Relaxed structures from a DFT study of interstitial Os in Si (Fd-3m)

They can include metastable forms and reference structures, such as a clean host or a free molecule. Learned potentials proposed many of the starting structures, and made any amorphous part.

A periodic cell (OsSi256, charge +1, net moment 1 μB), relaxed in r2SCAN:
257
Lattice="-10.8885 10.8885 10.8885 10.8885 -10.8885 10.8885 10.8885 10.8885 -10.8885" pbc="T T T"
Si 9.526 9.527 -9.527
Si 8.17 10.886 -8.161
Si 9.525 6.801 -6.802
Si 6.806 9.529 -6.802
Si 12.241 9.504 -6.812
Si 13.603 8.163 -5.45
Si 5.444 5.445 -5.445
Si 8.169 8.169 -5.444
Si 5.443 10.888 -5.442
Si 4.082 4.085 -4.083
Si 9.525 4.081 -4.083
Si 6.806 6.806 -4.083
Si 12.25 6.8 -4.082
Si 4.082 9.525 -4.083
Si 9.532 9.532 -4.082
Si 6.804 12.249 -4.083
Si 4.082 14.974 -4.083
Si 5.442 2.722 -2.722
Si 10.885 2.721 -2.72
Si 2.721 5.445 -2.721
Si 8.162 5.44 -2.723
Si 13.61 5.439 -2.722
Si 5.445 8.165 -2.722
Si 10.875 8.15 -2.729
Si 8.169 10.891 -2.724
Si 5.443 13.61 -2.724
Si 2.72 16.333 -2.722
Si 4.082 1.361 -1.361
Si 9.523 1.361 -1.358
Si 14.971 1.361 -1.359
Si 1.363 4.081 -1.359
Si 6.801 4.081 -1.36
Si 12.248 4.081 -1.36
Si 17.691 4.081 -1.363
Si 4.083 6.804 -1.359
Si 9.519 6.798 -1.356
Si 14.97 6.8 -1.363
Si 6.806 9.529 -1.363
Si 4.082 12.249 -1.363
Si 12.208 9.488 -1.32
Si 0.004 -0.002 0.005
Si 5.441 0.003 0.003
Si 10.891 0.001 -0.003
Si 16.333 0.001 0.003
Si 2.724 2.719 0.003
Si 8.161 2.724 0.005
Si 13.608 2.721 0.003
Si 19.051 2.72 -0.003
Si 5.444 5.442 0.004
Si 10.888 5.441 0
Si 16.332 5.44 0
Si 2.722 8.17 -0.004
Si 8.163 8.168 -0.001
Si 13.617 8.15 0.012
Si 5.445 10.889 -0.002
Si 10.873 10.893 0.014
Si 2.72 13.609 -0.002
Si 0.002 16.331 -0.001
Si 5.443 16.329 -0.004
Si 4.084 -1.356 1.367
Si 14.971 -1.359 1.363
Si 1.367 1.36 1.369
Si 6.798 1.362 1.369
Si 12.246 1.361 1.365
Si 17.696 1.361 1.365
Si 4.081 4.078 1.367
Si 9.527 4.083 1.361
Si 14.971 4.081 1.363
Si 1.356 6.812 1.353
Si 6.801 6.809 1.36
Si 12.244 6.798 1.369
Si -1.362 9.527 1.361
Si 4.082 9.529 1.36
Si 9.518 9.523 1.37
Si 1.357 12.249 1.357
Si 6.808 12.249 1.357
Si -1.353 14.975 1.37
Si 4.082 14.969 1.36
Si 1.363 17.69 1.36
Si 10.891 -2.721 2.723
Si 16.331 -2.719 2.726
Si 2.713 -0.013 2.744
Si 8.18 0.004 2.708
Si 13.609 0.001 2.725
Si -0.015 2.718 2.708
Si 5.452 2.735 2.744
Si 10.883 2.724 2.727
Si 16.333 2.721 2.725
Si 13.611 5.44 2.726
Si 2.729 5.46 2.71
Si 8.174 5.456 2.714
Si 0 8.169 2.723
Si 5.444 8.17 2.722
Si 10.889 8.168 2.725
Si 2.72 10.889 2.719
Si 8.162 10.89 2.725
Si 0.002 13.609 2.725
Si 5.445 13.609 2.719
Si -2.724 16.331 2.725
Si 2.721 16.329 2.722
Si -0.009 19.042 2.714
Si 6.845 -1.4 4.043
Si 1.32 4.122 4.043
Si 12.247 -1.359 4.086
Si -1.354 1.36 4.09
Si 4.082 1.361 4.096
Si 9.519 1.362 4.09
Si 14.971 1.361 4.085
Si -4.082 4.081 4.086
Si 6.812 4.106 4.077
Si 12.248 4.081 4.086
Si -1.37 6.812 4.079
Si 4.082 6.81 4.085
Si 9.528 6.809 4.087
Si 1.36 9.53 4.083
Si 6.802 9.53 4.085
Si -1.366 12.249 4.08
Si 4.082 12.249 4.081
Si 1.362 14.969 4.085
Si 6.805 14.969 4.083
Si 4.083 17.688 4.085
Si 13.608 -2.723 5.444
Si 5.491 -0.071 5.397
Si 0.02 -0.013 5.436
Si 10.885 0.003 5.447
Si -2.72 2.719 5.447
Si 8.145 2.735 5.436
Si 13.61 2.722 5.446
Si 2.674 2.793 5.397
Si -5.444 5.445 5.444
Si 5.45 5.448 5.438
Si 10.884 5.442 5.444
Si -2.727 8.17 5.445
Si 2.722 8.171 5.445
Si 8.166 8.17 5.444
Si -0.004 10.889 5.443
Si 5.443 10.89 5.445
Si -2.725 13.609 5.443
Si 2.722 13.609 5.445
Si -0.001 16.329 5.444
Si 5.443 16.327 5.445
Si 8.178 -2.738 5.452
Si -0.013 5.46 5.452
Si 6.803 -4.089 6.805
Si 12.247 -4.082 6.806
Si 4.082 -1.379 6.805
Si 9.521 -1.356 6.804
Si 1.373 1.361 6.806
Os 4.082 1.361 6.805
Si 6.792 1.361 6.805
Si 12.249 1.361 6.805
Si -1.357 4.078 6.804
Si 4.082 4.1 6.805
Si 9.521 4.078 6.807
Si -4.082 6.804 6.806
Si 1.362 6.811 6.805
Si 6.803 6.811 6.806
Si 12.247 6.804 6.805
Si -6.806 9.525 6.805
Si -1.364 9.529 6.805
Si 4.082 9.531 6.805
Si 9.528 9.529 6.806
Si -4.086 12.249 6.805
Si 1.358 12.249 6.805
Si 6.807 12.249 6.805
Si 4.082 14.968 6.805
Si 10.89 -8.168 8.168
Si 8.166 -5.448 8.167
Si 5.45 -2.726 8.173
Si 10.884 -2.72 8.167
Si 2.674 -0.071 8.214
Si 8.145 -0.013 8.175
Si 13.61 0 8.165
Si 0.02 2.735 8.175
Si 10.885 2.719 8.164
Si 5.491 2.793 8.214
Si -2.72 5.442 8.167
Si 2.715 5.448 8.173
Si 8.178 5.46 8.159
Si -5.445 8.165 8.168
Si -0.001 8.17 8.167
Si 5.443 8.171 8.166
Si 10.891 8.17 8.166
Si -8.165 10.888 8.166
Si -2.725 10.889 8.168
Si 2.722 10.89 8.166
Si 8.169 10.889 8.168
Si 5.443 13.609 8.166
Si 9.531 -9.527 9.531
Si 9.528 -4.087 9.524
Si 6.812 -1.384 9.534
Si 12.248 -1.359 9.524
Si -1.354 1.362 9.521
Si 4.082 1.361 9.515
Si 9.519 1.36 9.521
Si -4.083 4.081 9.524
Si 1.353 4.106 9.534
Si 12.247 4.081 9.525
Si -6.806 6.806 9.529
Si -1.363 6.809 9.524
Si 4.083 6.81 9.526
Si 9.534 6.812 9.532
Si -9.525 9.529 9.529
Si -4.086 9.529 9.53
Si 1.362 9.53 9.526
Si 6.805 9.53 9.528
Si 6.845 4.122 9.568
Si 10.889 -5.446 10.886
Si 8.174 -2.735 10.897
Si 5.452 -0.013 10.867
Si 10.883 -0.002 10.884
Si -2.718 2.724 10.884
Si 2.713 2.735 10.867
Si 8.18 2.718 10.903
Si -0.009 5.456 10.897
Si 5.436 5.46 10.901
Si -8.167 8.169 10.892
Si -2.724 8.168 10.886
Si 2.721 8.17 10.889
Si 8.165 8.169 10.888
Si 9.518 -6.802 12.241
Si 4.081 -1.356 12.244
Si 1.367 1.362 12.242
Si 6.798 1.36 12.242
Si -1.362 4.083 12.25
Si 4.083 4.078 12.244
Si -4.08 6.798 12.242
Si -1.353 9.523 12.241
Si 6.801 -4.087 12.251
Si 1.363 6.809 12.251
Si 6.809 6.812 12.258
Si 8.163 -5.446 13.612
Si 5.444 -2.72 13.607
Si 2.724 0.003 13.608
Si 8.161 -0.002 13.606
Si 0.004 2.724 13.606
Si 5.441 2.719 13.608
Si -2.723 5.441 13.611
Si 2.721 5.441 13.607
Si -5.452 8.15 13.599
Si 4.083 -4.082 14.97
Si 1.363 -1.359 14.97
Si 6.801 -1.359 14.971
Si -1.358 1.361 14.969
Si 4.082 1.361 14.972
Si 1.363 4.081 14.971
Si 6.802 4.081 14.97
Si -1.354 6.798 14.967
Si 4.082 6.804 14.97
Si 2.721 -2.723 16.332
Si 0.002 0.001 16.332
Si 5.442 0 16.333
Si -2.72 2.721 16.331
Si 2.723 2.722 16.333
Si 0.003 5.44 16.334
Si 1.362 1.361 17.694
Si -1.36 4.081 17.694

A periodic cell (OsSi256, net moment 2 μB), relaxed in r2SCAN:
257
Lattice="-10.8885 10.8885 10.8885 10.8885 -10.8885 10.8885 10.8885 10.8885 -10.8885" pbc="T T T"
Si 10.888 8.177 -8.166
Si 8.176 10.889 -8.166
Si 9.525 6.822 -6.803
Si 6.822 9.526 -6.803
Si 10.887 5.45 -5.448
Si 8.16 8.161 -5.438
Si 5.449 10.887 -5.448
Si 9.528 4.086 -4.086
Si 14.972 4.081 -4.082
Si 6.801 6.802 -4.079
Si 12.246 6.793 -4.07
Si 4.085 9.529 -4.086
Si 9.525 9.526 -4.1
Si 6.792 12.247 -4.07
Si 10.887 2.723 -2.722
Si 16.332 2.72 -2.722
Si 8.168 5.444 -2.722
Si 13.613 5.437 -2.714
Si 5.444 8.169 -2.722
Si 10.887 8.171 -2.727
Si 2.722 10.888 -2.722
Si 8.17 10.887 -2.727
Si 5.436 13.614 -2.714
Si 9.526 1.361 -1.361
Si 14.974 1.36 -1.358
Si 6.808 4.084 -1.361
Si 12.249 4.079 -1.356
Si 4.083 6.808 -1.361
Si 9.528 6.808 -1.363
Si 1.361 9.527 -1.361
Si 6.808 9.529 -1.363
Si 4.078 12.25 -1.356
Si 1.359 14.974 -1.358
Si 0 0 0.011
Si 5.439 -0.001 0.005
Si 10.888 0 0
Si 16.337 0.001 0.005
Si 8.164 2.721 0.002
Si 13.611 2.72 0.003
Si 2.758 2.759 -0.036
Si -0.002 5.439 0.005
Si 10.887 5.445 -0.001
Si 5.451 5.452 -0.002
Si 2.72 8.165 0.002
Si 8.168 8.169 -0.001
Si -0.001 10.889 0
Si 5.444 10.888 -0.001
Si 2.719 13.612 0.003
Si 0.001 16.338 0.005
Si 1.416 1.417 1.306
Si 9.527 -1.36 1.363
Si 14.974 -1.36 1.363
Si 6.802 1.36 1.363
Si 12.249 1.36 1.363
Si 17.71 1.363 1.36
Si 4.095 4.096 1.365
Si 9.526 4.084 1.361
Si 14.974 4.08 1.363
Si 1.359 6.803 1.363
Si 6.809 6.81 1.362
Si 12.249 6.805 1.361
Si -1.36 9.527 1.363
Si 4.083 9.527 1.361
Si 9.528 9.529 1.361
Si 6.805 12.25 1.361
Si 1.359 12.25 1.363
Si -1.36 14.975 1.363
Si 4.08 14.974 1.363
Si 1.362 17.711 1.36
Si 5.439 -2.717 2.721
Si 10.888 -2.722 2.722
Si 16.337 -2.717 2.724
Os 0 0 2.723
Si 2.711 0 2.723
Si 8.165 0 2.722
Si 13.611 0 2.723
Si 0 2.712 2.723
Si 5.439 2.718 2.724
Si 10.888 2.723 2.722
Si 16.337 2.718 2.721
Si -2.718 5.439 2.721
Si 2.717 5.439 2.724
Si 8.165 5.444 2.723
Si 13.611 5.444 2.722
Si -0.001 8.165 2.722
Si 5.443 8.166 2.723
Si 10.888 8.166 2.722
Si -2.723 10.889 2.722
Si 2.722 10.889 2.723
Si 8.166 10.889 2.722
Si -0.001 13.612 2.723
Si 5.443 13.612 2.722
Si -2.718 16.338 2.724
Si 2.717 16.338 2.721
Si 9.526 -4.083 4.084
Si 14.974 -4.08 4.082
Si 1.416 -1.417 4.139
Si 6.802 -1.36 4.082
Si 12.249 -1.36 4.082
Si -1.417 1.417 4.139
Si 4.066 1.363 4.085
Si 9.527 1.36 4.082
Si 14.974 1.36 4.082
Si 1.362 4.067 4.085
Si 6.802 4.08 4.082
Si 12.25 4.084 4.084
Si -1.36 6.803 4.082
Si 4.08 6.803 4.082
Si 9.527 6.805 4.084
Si -4.084 9.527 4.084
Si 1.359 9.527 4.082
Si 6.805 9.527 4.084
Si -1.36 12.25 4.082
Si 4.083 12.25 4.084
Si -4.081 14.974 4.082
Si 1.359 14.975 4.082
Si 10.887 -5.445 5.445
Si 16.332 -5.444 5.442
Si 8.164 -2.721 5.443
Si 13.611 -2.719 5.442
Si 0 0 5.434
Si 5.439 0.001 5.44
Si 10.888 0 5.445
Si 8.165 2.72 5.442
Si 13.612 2.721 5.443
Si 0.001 5.439 5.44
Si 5.444 5.445 5.443
Si 10.889 5.445 5.446
Si -2.721 8.165 5.443
Si 2.719 8.166 5.442
Si 8.167 8.168 5.446
Si -5.445 10.888 5.445
Si -0.001 10.889 5.445
Si 5.444 10.889 5.446
Si -2.72 13.612 5.442
Si 2.72 13.612 5.443
Si 2.758 -2.758 5.481
Si 2.728 2.728 5.451
Si -2.759 2.758 5.481
Si 9.528 -6.808 6.808
Si 14.972 -6.805 6.803
Si 6.808 -4.083 6.806
Si 12.249 -4.079 6.801
Si 4.095 -1.358 6.818
Si 9.526 -1.361 6.806
Si 1.362 1.363 6.789
Si 6.802 1.36 6.803
Si 12.25 1.361 6.806
Si -1.358 4.096 6.818
Si 4.087 4.087 6.809
Si 9.527 4.079 6.801
Si 14.968 4.084 6.806
Si -4.084 6.808 6.806
Si 1.359 6.803 6.803
Si 6.804 6.805 6.803
Si 12.248 6.808 6.808
Si -6.809 9.529 6.808
Si -1.362 9.527 6.806
Si 4.078 9.528 6.801
Si 9.528 9.529 6.808
Si -4.079 12.25 6.801
Si 6.808 12.248 6.808
Si 1.361 12.25 6.806
Si 10.887 -8.171 8.172
Si 8.168 -5.444 8.167
Si 13.613 -5.436 8.159
Si 5.451 -2.725 8.174
Si 10.887 -2.723 8.167
Si 2.717 0.001 8.161
Si 8.165 0.001 8.166
Si 0.001 2.718 8.161
Si 5.444 2.72 8.167
Si 10.888 2.723 8.167
Si 2.72 5.445 8.167
Si 8.163 5.437 8.159
Si 13.608 5.444 8.167
Si -2.725 5.452 8.174
Si -5.445 8.169 8.167
Si 0 8.166 8.166
Si 5.436 8.164 8.159
Si 10.889 8.171 8.172
Si -8.171 10.887 8.172
Si -2.724 10.888 8.167
Si 2.723 10.889 8.167
Si 8.17 10.89 8.172
Si -5.437 13.614 8.159
Si 9.525 -9.525 9.545
Si 6.801 -6.801 9.524
Si 12.246 -6.793 9.515
Si 4.083 -4.083 9.531
Si 9.528 -4.085 9.531
Si 1.359 -1.36 9.525
Si 6.809 -1.361 9.532
Si -1.36 1.36 9.525
Si 4.08 1.36 9.525
Si 9.527 1.362 9.528
Si -4.084 4.084 9.531
Si 1.359 4.08 9.525
Si 6.804 4.081 9.527
Si -6.802 6.802 9.524
Si -1.361 6.81 9.532
Si 4.08 6.805 9.527
Si 9.53 6.793 9.515
Si -9.526 9.526 9.545
Si -4.086 9.529 9.531
Si 1.361 9.527 9.528
Si 6.792 9.531 9.515
Si -6.793 12.247 9.515
Si 8.16 -8.16 10.883
Si 5.444 -5.444 10.891
Si 2.72 -2.721 10.887
Si 8.168 -2.723 10.891
Si 0 0 10.888
Si 5.443 0.001 10.888
Si -2.721 2.721 10.887
Si 2.719 2.72 10.888
Si 8.167 2.724 10.89
Si -5.445 5.444 10.891
Si 0 5.444 10.888
Si 5.436 5.437 10.886
Si 8.13 8.13 10.853
Si -8.161 8.161 10.883
Si -2.724 8.169 10.891
Si 2.723 8.168 10.89
Si 9.525 -6.822 12.248
Si 4.083 -1.361 12.249
Si 1.359 1.36 12.25
Si 6.805 1.362 12.25
Si -1.362 4.084 12.249
Si 1.361 6.805 12.25
Si -6.823 9.526 12.248
Si 9.471 9.472 12.194
Si 6.808 -4.085 12.251
Si 4.078 4.079 12.25
Si -4.086 6.808 12.251
Si 6.792 6.793 12.253
Si 5.444 -2.723 13.61
Si 2.722 0 13.611
Si 0 2.723 13.611
Si 5.444 2.723 13.612
Si -2.723 5.445 13.61
Si 2.723 5.445 13.612
Si 6.792 -6.793 14.969
Si 4.078 -4.079 14.972
Si 1.359 -1.36 14.972
Si -1.36 1.36 14.972
Si 4.083 1.361 14.973
Si -4.079 4.079 14.972
Si 1.361 4.084 14.973
Si -6.793 6.793 14.969
Si 5.436 -5.436 16.336
Si 2.719 -2.719 16.334
Si 0 0 16.334
Si -2.72 2.72 16.334
Si 2.72 2.721 16.335
Si -5.437 5.437 16.336
Si 1.359 1.36 17.697

A periodic cell (OsSi256, charge -1, net moment 1 μB), relaxed in r2SCAN:
257
Lattice="-10.8885 10.8885 10.8885 10.8885 -10.8885 10.8885 10.8885 10.8885 -10.8885" pbc="T T T"
Si 10.888 8.22 -8.166
Si 8.187 10.889 -8.166
Si 9.541 6.836 -6.819
Si 6.829 9.527 -6.811
Si 9.456 12.295 -6.735
Si 10.888 5.456 -5.452
Si 5.457 10.888 -5.452
Si 5.446 5.445 -5.447
Si 8.168 8.161 -5.446
Si 9.531 4.09 -4.09
Si 14.974 4.08 -4.08
Si 6.806 6.806 -4.085
Si 12.25 6.792 -4.071
Si 4.089 9.532 -4.089
Si 9.534 9.528 -4.108
Si 6.794 12.253 -4.072
Si 4.078 14.973 -4.079
Si 10.887 2.725 -2.724
Si 16.335 2.72 -2.719
Si 8.169 5.445 -2.724
Si 13.614 5.438 -2.712
Si 5.446 8.169 -2.724
Si 10.888 8.169 -2.729
Si 2.724 10.888 -2.723
Si 8.174 10.888 -2.735
Si 5.433 13.612 -2.712
Si 2.718 16.334 -2.719
Si 9.526 1.363 -1.362
Si 14.977 1.357 -1.355
Si 6.809 4.085 -1.364
Si 12.251 4.078 -1.355
Si 4.086 6.809 -1.364
Si 9.53 6.808 -1.364
Si 1.361 9.526 -1.361
Si 6.811 9.532 -1.367
Si 4.076 12.251 -1.354
Si 1.356 14.978 -1.354
Si 6.801 14.973 -1.356
Si 1.353 20.416 -1.336
Si -0.001 0 0.022
Si 5.43 -0.001 0.008
Si 10.888 0 -0.001
Si 16.345 0.001 0.008
Si 8.163 2.721 0.002
Si 13.613 2.719 0.004
Si 2.754 2.757 -0.032
Si -0.001 5.432 0.009
Si 10.887 5.444 0
Si 5.453 5.451 -0.003
Si 2.721 8.163 0.001
Si 8.169 8.17 -0.003
Si -0.001 10.889 0
Si 5.445 10.888 -0.002
Si 2.717 13.613 0.005
Si 0 16.345 0.009
Si 2.719 19.049 0.002
Si 1.431 1.407 1.292
Si 4.058 -1.361 1.368
Si 9.525 -1.358 1.362
Si 14.977 -1.361 1.362
Si 6.799 1.361 1.362
Si 12.251 1.359 1.362
Si 17.718 1.362 1.368
Si -1.347 4.052 1.376
Si 4.094 4.097 1.36
Si 9.526 4.082 1.362
Si 14.974 4.081 1.365
Si 1.36 6.8 1.361
Si 6.81 6.811 1.359
Si 12.248 6.806 1.36
Si -1.36 9.526 1.364
Si 4.083 9.526 1.36
Si 9.528 9.53 1.36
Si 1.358 12.251 1.364
Si 6.803 12.251 1.361
Si -1.362 14.977 1.361
Si 4.075 14.978 1.366
Si 1.346 17.725 1.376
Si 5.436 -2.72 2.722
Si 10.888 -2.72 2.722
Si 16.339 -2.72 2.723
Os -0.001 0.001 2.722
Si 2.701 0 2.723
Si 8.162 0 2.723
Si 13.614 0 2.722
Si -0.001 2.668 2.722
Si 5.436 2.72 2.723
Si 10.888 2.72 2.723
Si 16.339 2.72 2.722
Si -2.714 5.432 2.722
Si 2.712 5.432 2.723
Si 8.165 5.445 2.723
Si 13.61 5.445 2.722
Si -0.001 8.162 2.723
Si 5.441 8.163 2.723
Si 10.888 8.168 2.722
Si -2.723 10.889 2.723
Si 2.722 10.889 2.723
Si 8.164 10.889 2.722
Si -0.001 13.615 2.723
Si 5.441 13.614 2.722
Si -2.714 16.345 2.723
Si 2.713 16.345 2.722
Si 9.526 -4.082 4.083
Si 14.974 -4.081 4.08
Si 6.799 -1.361 4.083
Si 12.251 -1.358 4.083
Si 4.058 1.362 4.077
Si 9.525 1.359 4.083
Si 14.977 1.361 4.083
Si 1.346 4.052 4.069
Si 6.801 4.081 4.08
Si 12.25 4.082 4.083
Si -1.362 6.8 4.084
Si 4.075 6.799 4.079
Si 9.527 6.806 4.085
Si -4.085 9.526 4.085
Si 1.358 9.526 4.081
Si 6.803 9.526 4.084
Si 9.528 12.247 4.085
Si -1.36 12.251 4.081
Si 4.083 12.251 4.085
Si -4.077 14.978 4.079
Si 1.361 14.977 4.084
Si 4.094 17.681 4.085
Si 1.43 -1.406 4.152
Si 10.887 -5.443 5.445
Si 8.163 -2.72 5.444
Si 13.613 -2.718 5.441
Si -0.001 0 5.423
Si 5.43 0.001 5.437
Si 10.888 0 5.446
Si 2.719 2.728 5.443
Si 8.163 2.719 5.441
Si 13.613 2.721 5.443
Si 0 5.432 5.436
Si 5.441 5.444 5.442
Si 10.889 5.444 5.445
Si 16.322 5.451 5.448
Si -2.722 8.163 5.444
Si 2.717 8.164 5.44
Si 8.167 8.168 5.448
Si -5.447 10.888 5.447
Si -0.001 10.889 5.445
Si 5.445 10.889 5.447
Si -2.718 13.613 5.44
Si 2.721 13.614 5.444
Si 2.754 -2.756 5.477
Si -2.755 2.757 5.477
Si 9.53 -6.807 6.809
Si 6.809 -4.084 6.809
Si 12.251 -4.078 6.8
Si 4.093 -1.364 6.817
Si 9.526 -1.363 6.807
Si 1.353 1.361 6.781
Si 6.798 1.357 6.8
Si 12.25 1.363 6.807
Si -1.363 4.097 6.817
Si 4.081 4.083 6.804
Si 9.525 4.078 6.8
Si -4.087 6.808 6.809
Si 1.356 6.799 6.799
Si 6.801 6.804 6.801
Si 12.245 6.808 6.809
Si -6.812 9.532 6.813
Si -1.363 9.526 6.806
Si 4.076 9.526 6.799
Si 9.527 9.528 6.811
Si 6.811 12.246 6.812
Si -4.077 12.251 6.799
Si 1.361 12.251 6.806
Si -6.802 14.973 6.801
Si 10.888 -8.168 8.174
Si 8.169 -5.445 8.169
Si 13.614 -5.437 8.157
Si 5.454 -2.723 8.177
Si 10.887 -2.725 8.169
Si 2.713 0.001 8.153
Si 8.164 0.001 8.165
Si -0.001 2.72 8.159
Si 5.441 2.72 8.164
Si 10.888 2.725 8.169
Si 2.718 5.444 8.164
Si 8.162 5.438 8.157
Si -2.727 5.451 8.176
Si -5.448 8.169 8.169
Si 0 8.163 8.164
Si 5.433 8.165 8.157
Si 10.888 8.169 8.174
Si -8.175 10.888 8.18
Si -2.725 10.888 8.168
Si 2.724 10.889 8.168
Si 8.174 10.89 8.18
Si -5.435 13.612 8.157
Si 6.806 -6.805 9.53
Si 12.25 -6.791 9.516
Si 4.086 -4.084 9.532
Si 9.531 -4.089 9.535
Si 1.36 -1.361 9.522
Si 6.811 -1.362 9.535
Si -1.361 1.361 9.522
Si 4.076 1.357 9.521
Si 9.526 1.362 9.527
Si 1.357 4.081 9.524
Si 6.801 4.08 9.525
Si -6.808 6.806 9.53
Si -1.364 6.811 9.533
Si 4.078 6.804 9.524
Si 9.525 6.792 9.516
Si -4.091 9.532 9.534
Si 1.361 9.526 9.527
Si 6.794 9.524 9.517
Si -6.795 12.253 9.517
Si 9.534 -9.527 9.552
Si 8.168 -8.16 10.891
Si 5.446 -5.445 10.892
Si 2.72 -2.72 10.886
Si 8.17 -2.724 10.893
Si -0.001 0 10.885
Si 5.442 0.001 10.887
Si -2.722 2.721 10.886
Si 2.718 2.719 10.886
Si 8.166 2.725 10.89
Si -5.447 5.445 10.892
Si 0 5.445 10.889
Si 5.434 5.438 10.885
Si 8.133 8.132 10.856
Si -2.726 8.17 10.892
Si 2.724 8.168 10.89
Si 4.084 -1.363 12.249
Si 1.359 1.359 12.248
Si 6.804 1.362 12.249
Si -1.361 4.082 12.249
Si 4.077 4.078 12.248
Si 6.793 6.792 12.249
Si 9.457 9.482 12.181
Si 6.812 -4.089 12.254
Si -4.087 6.808 12.253
Si 1.361 6.806 12.25
Si 5.446 -2.725 13.61
Si 2.723 0 13.611
Si -0.001 2.72 13.611
Si 5.446 2.725 13.612
Si -2.723 5.444 13.61
Si 2.722 5.444 13.612
Si 6.793 -6.791 14.973
Si 4.077 -4.078 14.974
Si 1.359 -1.358 14.974
Si 4.084 1.363 14.973
Si -4.078 4.078 14.974
Si 1.36 4.082 14.973
Si 2.718 -2.718 16.336
Si -0.001 0 16.337
Si -2.719 2.719 16.336
Si 2.72 2.721 16.336
Si -5.435 5.438 16.337
Si 1.36 1.361 17.7
